Relaxed structures from a DFT study of one Al atom on free-standing pristine monolayer GaSe

They can include metastable forms and reference structures, such as a clean host or a free molecule. Learned potentials proposed many of the starting structures, and made any amorphous part.

A slab (1 Al, 32 Ga and 32 Se atoms, net moment 1 μB), relaxed in r2SCAN+rVV10:
65
Lattice="15.0029 0 0 -7.5014 12.9929 0 0 0 19" pbc="T T F"
Se 5.631 1.077 6.134
Se 9.364 1.075 6.13
Se 3.747 4.341 6.135
Se 7.499 4.331 6.143
Se 11.252 4.344 6.13
Se -1.878 7.579 6.149
Se 1.873 7.579 6.15
Se 5.612 7.574 6.132
Se 9.385 7.575 6.132
Se -0.002 10.828 6.148
Se 1.873 1.083 6.161
Se 13.121 1.084 6.158
Se -0.002 4.333 6.16
Se -3.751 10.826 6.157
Se 3.747 10.826 6.159
Se 7.498 10.825 6.157
Ga -0.006 2.165 7.303
Ga 3.764 2.175 7.306
Ga 7.5 2.162 7.297
Ga 11.229 2.177 7.304
Ga -1.886 5.416 7.306
Ga 1.881 5.416 7.307
Ga 5.622 5.416 7.299
Ga 9.378 5.415 7.297
Ga 7.498 8.641 7.305
Ga -3.755 8.654 7.306
Ga -0.003 8.662 7.313
Ga 3.75 8.654 7.307
Ga -5.63 11.908 7.302
Ga -1.872 11.915 7.306
Ga 1.867 11.916 7.306
Ga 5.624 11.911 7.303
Ga -0.005 2.182 9.736
Ga 7.503 2.167 9.728
Ga -1.888 5.418 9.739
Ga 1.884 5.418 9.739
Ga 5.626 5.415 9.73
Ga 9.375 5.412 9.728
Ga -3.753 8.651 9.739
Ga -0.001 8.662 9.748
Ga 3.751 8.65 9.739
Ga -5.614 11.9 9.735
Ga -1.869 11.917 9.738
Ga 1.865 11.918 9.738
Ga 5.612 11.904 9.737
Ga 3.778 2.181 9.753
Ga 11.23 2.179 9.752
Ga 7.503 8.635 9.752
Se 1.837 1.061 10.931
Se 5.642 1.084 10.903
Se 9.361 1.085 10.902
Se 13.169 1.058 10.943
Se -0.002 4.335 10.898
Se 3.759 4.344 10.904
Se 7.5 4.331 10.89
Se 11.241 4.344 10.903
Se -1.882 7.576 10.904
Se 1.88 7.576 10.905
Se 5.62 7.566 10.903
Se 9.383 7.564 10.902
Se -3.749 10.825 10.897
Se -0.002 10.834 10.903
Se 3.745 10.826 10.896
Se 7.5 10.875 10.939
Al 0.021 0.007 12.87

A slab (1 Al, 32 Ga and 32 Se atoms, net moment 1 μB), relaxed in r2SCAN+rVV10:
65
Lattice="15.0029 0 0 -7.5014 12.9929 0 0 0 19" pbc="T T F"
Se 5.587 7.589 6.118
Se 9.412 7.589 6.118
Se 1.87 1.079 6.198
Se 5.632 1.104 6.168
Se 9.368 1.104 6.168
Se 13.129 1.079 6.198
Se 3.742 4.346 6.166
Se 11.257 4.346 6.166
Se -0.002 4.353 6.164
Se 7.499 4.359 6.164
Se -1.874 7.6 6.171
Se 1.871 7.6 6.172
Se -0.001 10.85 6.177
Se 7.5 10.809 6.153
Se -3.75 10.851 6.189
Se 3.747 10.851 6.19
Ga -0.002 2.19 7.309
Ga 3.753 2.183 7.327
Ga 7.5 2.197 7.327
Ga 11.247 2.183 7.327
Ga -1.878 5.436 7.325
Ga 1.874 5.435 7.326
Ga 5.619 5.451 7.31
Ga 9.38 5.45 7.31
Ga 7.5 8.613 7.315
Ga -3.756 8.672 7.324
Ga -0.002 8.681 7.336
Ga 3.753 8.672 7.325
Ga -5.655 11.888 7.337
Ga -1.872 11.937 7.335
Ga 1.869 11.937 7.334
Ga 5.652 11.888 7.338
Ga -0.002 2.234 9.735
Ga 5.638 5.478 9.741
Ga 9.362 5.477 9.741
Ga 3.795 2.243 9.765
Ga 7.5 2.206 9.759
Ga 11.205 2.242 9.765
Ga -1.879 5.451 9.759
Ga 1.877 5.451 9.759
Ga -3.761 8.676 9.758
Ga -0.002 8.694 9.769
Ga 3.758 8.676 9.758
Ga 7.5 8.741 9.764
Ga -5.643 11.903 9.773
Ga -1.874 11.947 9.765
Ga 1.87 11.947 9.765
Ga 5.64 11.905 9.774
Se 1.863 1.111 10.906
Se 5.633 1.119 10.93
Se 9.366 1.119 10.93
Se 13.137 1.112 10.909
Se -0.001 4.362 10.93
Se 3.767 4.392 10.917
Se 7.5 4.374 10.905
Se 11.233 4.391 10.916
Se -1.88 7.606 10.923
Se 1.877 7.606 10.923
Se 5.631 7.613 10.92
Se 9.369 7.613 10.92
Se -3.75 10.849 10.917
Se 3.747 10.85 10.916
Se -0.002 10.867 10.928
Se 7.499 10.974 11.075
Al 0.003 0.381 12.882

A slab (1 Al, 32 Ga and 32 Se atoms, net moment 1 μB), relaxed in r2SCAN+rVV10:
65
Lattice="15.0029 0 0 -7.5014 12.9929 0 0 0 19" pbc="T T F"
Se 7.501 4.295 6.14
Se 11.233 4.288 6.127
Se 9.373 7.548 6.147
Se -1.878 7.569 6.126
Se 5.622 7.561 6.139
Se -3.75 10.796 6.142
Se 7.489 10.792 6.142
Se 1.864 1.056 6.168
Se 5.623 1.051 6.156
Se 9.372 1.052 6.153
Se 13.122 1.051 6.164
Se -0.016 4.308 6.151
Se 3.741 4.306 6.165
Se 1.871 7.55 6.166
Se -0.005 10.797 6.153
Se 3.746 10.797 6.154
Ga 3.748 2.136 7.299
Ga 7.501 2.139 7.309
Ga 11.241 2.142 7.309
Ga -0.013 2.151 7.309
Ga -1.909 5.4 7.305
Ga 1.856 5.382 7.31
Ga 5.634 5.394 7.308
Ga 9.375 5.378 7.3
Ga -3.75 8.631 7.3
Ga -0.014 8.634 7.31
Ga 3.754 8.634 7.312
Ga 7.497 8.631 7.304
Ga -5.633 11.867 7.31
Ga -1.881 11.874 7.31
Ga 1.87 11.88 7.317
Ga 5.623 11.872 7.312
Ga -0.021 2.141 9.743
Ga 3.769 2.123 9.729
Ga 7.509 2.138 9.742
Ga 11.239 2.143 9.742
Ga 1.859 5.391 9.744
Ga 9.384 5.38 9.73
Ga -3.747 8.62 9.731
Ga -0.016 8.633 9.742
Ga 3.759 8.632 9.743
Ga 7.501 8.626 9.736
Ga -1.877 11.867 9.742
Ga 5.626 11.868 9.744
Ga -1.882 5.382 9.754
Ga 5.659 5.392 9.754
Ga -5.622 11.836 9.755
Ga 1.874 11.877 9.752
Se 5.626 1.049 10.902
Se 1.874 1.086 10.919
Se 9.374 1.056 10.908
Se 13.12 1.05 10.899
Se 3.714 4.277 10.926
Se 7.521 4.299 10.905
Se 11.239 4.301 10.905
Se 9.377 7.545 10.892
Se -1.884 7.553 10.905
Se 1.871 7.551 10.898
Se 5.632 7.556 10.908
Se -3.742 10.775 10.906
Se -0.008 10.793 10.908
Se 3.755 10.791 10.909
Se 7.494 10.781 10.909
Se 0.052 4.267 10.976
Al 1.983 3.14 12.874

A slab (1 Al, 32 Ga and 32 Se atoms, net moment 1 μB), relaxed in r2SCAN+rVV10:
65
Lattice="15.0029 0 0 -7.5014 12.9929 0 0 0 19" pbc="T T F"
Se -3.398 10.751 6.568
Se 1.896 1.443 6.705
Se 5.63 1.12 7.149
Se 9.39 1.107 7.137
Se 3.761 4.436 7.118
Se 7.491 4.375 7.137
Se 11.234 4.352 7.138
Se 1.859 7.615 7.129
Se 0.097 10.843 7.131
Se 13.123 1.048 7.247
Se -0.04 4.374 7.159
Se -1.937 7.623 7.193
Se 5.587 7.614 7.202
Se 9.301 7.629 7.233
Se 3.801 10.856 7.256
Se 7.5 10.853 7.264
Ga -4.993 12.308 7.654
Ga 0.057 2.169 8.237
Ga 3.704 2.26 8.191
Ga -3.861 8.918 8.238
Ga -1.865 11.852 8.161
Ga 7.522 2.209 8.286
Ga 11.236 2.204 8.326
Ga 9.371 5.428 8.317
Ga -1.92 5.46 8.312
Ga 1.851 5.463 8.287
Ga 5.625 5.452 8.324
Ga -0.021 8.671 8.29
Ga 1.904 11.951 8.335
Ga 3.706 8.67 8.364
Ga 7.428 8.683 8.423
Ga 5.666 11.9 8.471
Ga -5.868 10.854 9.274
Ga 3.661 2.131 10.641
Ga -1.996 11.881 10.633
Ga 0.007 2.134 10.694
Ga 7.498 2.199 10.71
Ga -1.924 5.424 10.73
Ga 1.838 5.433 10.717
Ga 5.589 5.41 10.748
Ga 9.347 5.422 10.746
Ga -0.026 8.666 10.718
Ga -3.783 8.774 10.708
Ga 11.204 2.197 10.757
Ga 3.688 8.649 10.798
Ga 1.826 11.946 10.752
Ga 7.422 8.739 10.89
Ga 5.601 11.869 10.92
Al -5.843 11.784 11.49
Se 5.57 1.077 11.743
Se -0.032 4.314 11.838
Se 3.697 4.283 11.837
Se -0.089 10.858 11.825
Se 9.333 1.111 11.923
Se 13.109 1.129 11.891
Se 7.468 4.34 11.91
Se 11.217 4.355 11.927
Se -1.911 7.598 11.853
Se 1.808 7.568 11.93
Se 9.372 7.618 11.857
Se 1.836 1.137 12.008
Se 5.538 7.532 11.964
Se 3.64 10.826 11.96
Se -3.699 10.821 12.108
Se 7.21 10.71 12.432

A slab (1 Al, 32 Ga and 32 Se atoms, net moment 1 μB), relaxed in r2SCAN+rVV10:
65
Lattice="15.0029 0 0 -7.5014 12.9929 0 0 0 19" pbc="T T F"
Se 1.88 1.157 6.286
Se 13.12 1.157 6.287
Se -3.727 10.808 6.328
Se 3.725 10.809 6.33
Se 5.626 1.097 6.377
Se 9.374 1.097 6.377
Se -0.002 4.378 6.404
Se 3.77 4.393 6.376
Se 7.499 4.363 6.386
Se 11.23 4.392 6.377
Se -1.898 7.605 6.414
Se 1.895 7.605 6.414
Se -0.001 10.834 6.378
Se 7.501 10.84 6.616
Se 5.727 7.672 6.685
Se 9.273 7.672 6.685
Ga -0.001 2.182 7.496
Ga 3.745 2.207 7.499
Ga 7.5 2.19 7.533
Ga 11.255 2.206 7.498
Ga -1.885 11.912 7.523
Ga 1.882 11.912 7.523
Ga -5.521 12.015 7.477
Ga 5.52 12.014 7.478
Ga -1.894 5.441 7.561
Ga 1.891 5.441 7.561
Ga 5.641 5.402 7.608
Ga 9.358 5.402 7.607
Ga -3.733 8.71 7.622
Ga -0.002 8.677 7.554
Ga 3.729 8.71 7.622
Ga 7.5 8.808 8.027
Ga -0.001 2.171 9.935
Ga 3.751 2.188 9.935
Ga 11.248 2.189 9.934
Ga -5.422 12.027 9.877
Ga 5.419 12.026 9.879
Ga 7.5 2.168 9.965
Ga 5.606 5.324 10.021
Ga 9.394 5.324 10.02
Ga -1.89 5.423 9.992
Ga 1.886 5.422 9.992
Ga -3.727 8.678 10.048
Ga -0.001 8.663 9.987
Ga 3.725 8.678 10.049
Ga -1.879 11.898 9.958
Ga 1.876 11.899 9.958
Ga 7.499 8.55 10.566
Al 7.501 11.274 10.995
Se 1.89 1.138 11.127
Se 5.613 1.081 11.093
Se 9.387 1.081 11.094
Se 13.11 1.138 11.128
Se -0.002 4.325 11.108
Se -0.001 10.838 11.124
Se 3.72 4.287 11.167
Se 7.5 4.286 11.193
Se 11.28 4.287 11.167
Se 5.474 7.414 11.248
Se 9.526 7.414 11.247
Se -1.85 7.579 11.173
Se 1.847 7.579 11.173
Se -3.725 10.855 11.193
Se 3.722 10.855 11.193
Se 7.499 9.857 12.714

A slab (1 Al, 32 Ga and 32 Se atoms, net moment 1 μB), relaxed in r2SCAN+rVV10:
65
Lattice="15.0029 0 0 -7.5014 12.9929 0 0 0 19" pbc="T T F"
Se -3.443 10.705 6.758
Se 1.902 1.271 6.854
Se 5.672 1.087 7.089
Se 7.531 4.335 7.133
Se 3.803 4.413 7.074
Se -1.813 7.522 7.128
Se 0.145 10.803 7.114
Se 9.426 1.057 7.22
Se 0.008 4.306 7.168
Se 11.269 4.295 7.173
Se 1.942 7.59 7.192
Se 9.385 7.553 7.204
Se 7.815 10.86 7.168
Se 13.115 0.997 7.309
Se 5.675 7.658 7.291
Se 3.855 10.836 7.319
Ga -5.108 12.084 7.896
Ga 3.759 2.212 8.169
Ga -3.676 8.704 8.186
Ga -1.797 11.858 8.167
Ga 0.067 2.112 8.286
Ga 7.519 2.166 8.294
Ga -1.861 5.385 8.325
Ga 1.909 5.397 8.29
Ga 5.664 5.41 8.309
Ga 9.402 5.374 8.334
Ga 0.035 8.655 8.3
Ga 11.259 2.171 8.408
Ga 7.599 8.728 8.352
Ga 1.917 11.893 8.399
Ga 3.76 8.673 8.452
Ga 5.424 12.03 8.723
Al 7.566 11.119 9.803
Ga -5.28 12.117 10.302
Ga 3.732 2.169 10.609
Ga -3.775 8.716 10.624
Ga -1.927 11.876 10.604
Ga 0.018 2.096 10.726
Ga 7.502 2.163 10.722
Ga 5.589 5.34 10.73
Ga -1.908 5.393 10.749
Ga 1.855 5.373 10.719
Ga -0.045 8.651 10.732
Ga 11.235 2.189 10.842
Ga 9.347 5.404 10.76
Ga 1.77 11.874 10.827
Ga 3.652 8.644 10.884
Ga 7.357 8.648 10.905
Ga 5.193 11.955 11.193
Se 1.933 1.03 11.794
Se 5.59 1.054 11.762
Se -1.948 7.588 11.844
Se 9.359 7.629 11.834
Se -3.816 10.862 11.773
Se 9.337 1.078 11.942
Se -0.014 4.285 11.863
Se 3.722 4.274 11.868
Se 7.478 4.312 11.915
Se 1.774 7.502 11.932
Se 5.54 7.46 11.942
Se -0.142 10.81 11.891
Se 11.217 4.374 11.962
Se 13.13 1.205 12.07
Se 3.399 10.704 12.221
Se 7.025 10.685 12.242

A slab (1 Al, 32 Ga and 32 Se atoms, net moment 1 μB), relaxed in r2SCAN+rVV10:
65
Lattice="15.0029 0 0 -7.5014 12.9929 0 0 0 19" pbc="T T F"
Se 1.948 1.21 7.002
Se -3.634 10.778 7.037
Se 13.065 1.051 7.089
Se 11.22 4.32 7.125
Se 3.747 4.352 7.115
Se 5.524 7.507 7.077
Se 9.336 7.572 7.117
Se -0.006 10.793 7.108
Se 3.587 10.751 7.065
Se 5.631 1.069 7.22
Se 9.356 1.055 7.163
Se -0.032 4.273 7.161
Se 7.478 4.329 7.159
Se 1.807 7.526 7.163
Se -1.919 7.554 7.17
Se 7.289 10.722 7.33
Ga -0.013 2.033 8.272
Ga 3.768 2.219 8.333
Ga 7.512 2.173 8.326
Ga 11.23 2.166 8.291
Ga -1.899 5.372 8.3
Ga 1.85 5.355 8.304
Ga 5.581 5.399 8.309
Ga 9.362 5.411 8.297
Ga 7.381 8.487 8.285
Ga 3.689 8.616 8.288
Ga -3.804 8.659 8.298
Ga -0.041 8.656 8.309
Ga -1.836 11.874 8.345
Ga 1.807 11.866 8.308
Ga 5.334 11.916 8.267
Ga -5.05 12.238 8.255
Al 7.847 11.853 9.445
Ga -4.488 12.523 10.516
Ga 0 2.03 10.692
Ga 7.52 2.177 10.748
Ga 11.238 2.165 10.729
Ga -1.892 5.373 10.725
Ga 1.85 5.359 10.736
Ga 5.596 5.415 10.749
Ga 9.37 5.416 10.733
Ga 7.41 8.505 10.699
Ga -0.034 8.65 10.743
Ga 3.701 8.619 10.735
Ga -3.794 8.686 10.732
Ga 1.836 11.869 10.749
Ga 5.375 11.912 10.732
Ga 3.77 2.265 10.771
Ga -1.78 11.852 10.784
Se 7.442 10.793 11.554
Se -0.029 4.251 11.849
Se 5.651 1.086 11.89
Se 9.379 1.059 11.888
Se 13.09 1.051 11.898
Se 7.492 4.344 11.896
Se 11.228 4.319 11.898
Se 1.824 7.528 11.878
Se 5.557 7.549 11.945
Se -1.921 7.551 11.862
Se 9.342 7.582 11.894
Se 1.903 1.139 11.966
Se 3.749 4.389 11.965
Se -3.673 10.778 11.998
Se 0.046 10.775 11.982
Se 3.644 10.753 11.962

A slab (32 Ga and 32 Se atoms), relaxed in r2SCAN+rVV10:
64
Lattice="15.0029 0 0 -7.5014 12.9929 0 0 0 19" pbc="T T F"
Se 1.875 1.109 7.129
Se 5.625 1.11 7.125
Se 9.375 1.11 7.124
Se 13.125 1.109 7.129
Se -0.002 4.358 7.123
Se 3.749 4.358 7.126
Se 7.499 4.357 7.126
Se 11.251 4.358 7.126
Se -1.877 7.606 7.126
Se 1.874 7.606 7.127
Se 5.625 7.607 7.127
Se 9.374 7.607 7.127
Se -3.752 10.854 7.128
Se -0.001 10.854 7.125
Se 3.75 10.854 7.128
Se 7.5 10.854 7.12
Ga -0.002 2.193 8.283
Ga 3.75 2.192 8.286
Ga 7.5 2.191 8.284
Ga 11.25 2.192 8.286
Ga -1.876 5.44 8.283
Ga 1.873 5.44 8.284
Ga 5.624 5.441 8.283
Ga 9.375 5.44 8.283
Ga -3.752 8.689 8.285
Ga -0.002 8.689 8.284
Ga 3.749 8.689 8.285
Ga 7.5 8.69 8.283
Ga -5.63 11.935 8.284
Ga -1.876 11.938 8.283
Ga 1.873 11.938 8.283
Ga 5.627 11.935 8.285
Ga -0.002 2.195 10.714
Ga 3.751 2.196 10.717
Ga 7.5 2.193 10.716
Ga 11.249 2.195 10.717
Ga -1.875 5.442 10.715
Ga 1.872 5.442 10.715
Ga 5.626 5.443 10.714
Ga 9.374 5.442 10.714
Ga -3.751 8.69 10.716
Ga -0.002 8.691 10.716
Ga 3.748 8.69 10.716
Ga 7.5 8.694 10.715
Ga -5.63 11.937 10.716
Ga -1.877 11.94 10.715
Ga 1.873 11.94 10.715
Ga 5.627 11.939 10.717
Se 1.874 1.111 11.869
Se 5.624 1.111 11.876
Se 9.375 1.111 11.875
Se 13.126 1.112 11.872
Se -0.001 4.359 11.876
Se 3.749 4.361 11.874
Se 7.5 4.359 11.873
Se 11.251 4.361 11.873
Se -1.876 7.607 11.874
Se 1.873 7.607 11.874
Se 5.626 7.608 11.872
Se 9.374 7.608 11.872
Se -3.752 10.856 11.871
Se -0.002 10.856 11.874
Se 3.749 10.857 11.871
Se 7.499 10.857 11.88
